Relaxed surfaces of Li5B4 (P-3m1)

Miller indices refer to the conventional cell with roughly a = 3.0 Å, c = 13.3 Å. A slab's termination, or an adsorbate's site, needn't be the most stable one. Unless it was free, the lattice is the bulk crystal's, which may come from another functional.

A (0001) slab (4 B and 5 Li atoms), relaxed in r2SCAN:
9
Lattice="3.0235 0 0 -1.5118 2.6185 0 0 0 25.4235" pbc="T T F"
Li 1.512 0.873 7.156
B 0 0 8.489
B 0 1.746 8.489
Li 1.512 0.873 9.944
Li 0 0 12.712
Li 0 1.746 15.479
B 0 0 16.934
B 1.512 0.873 16.934
Li 0 1.746 18.267
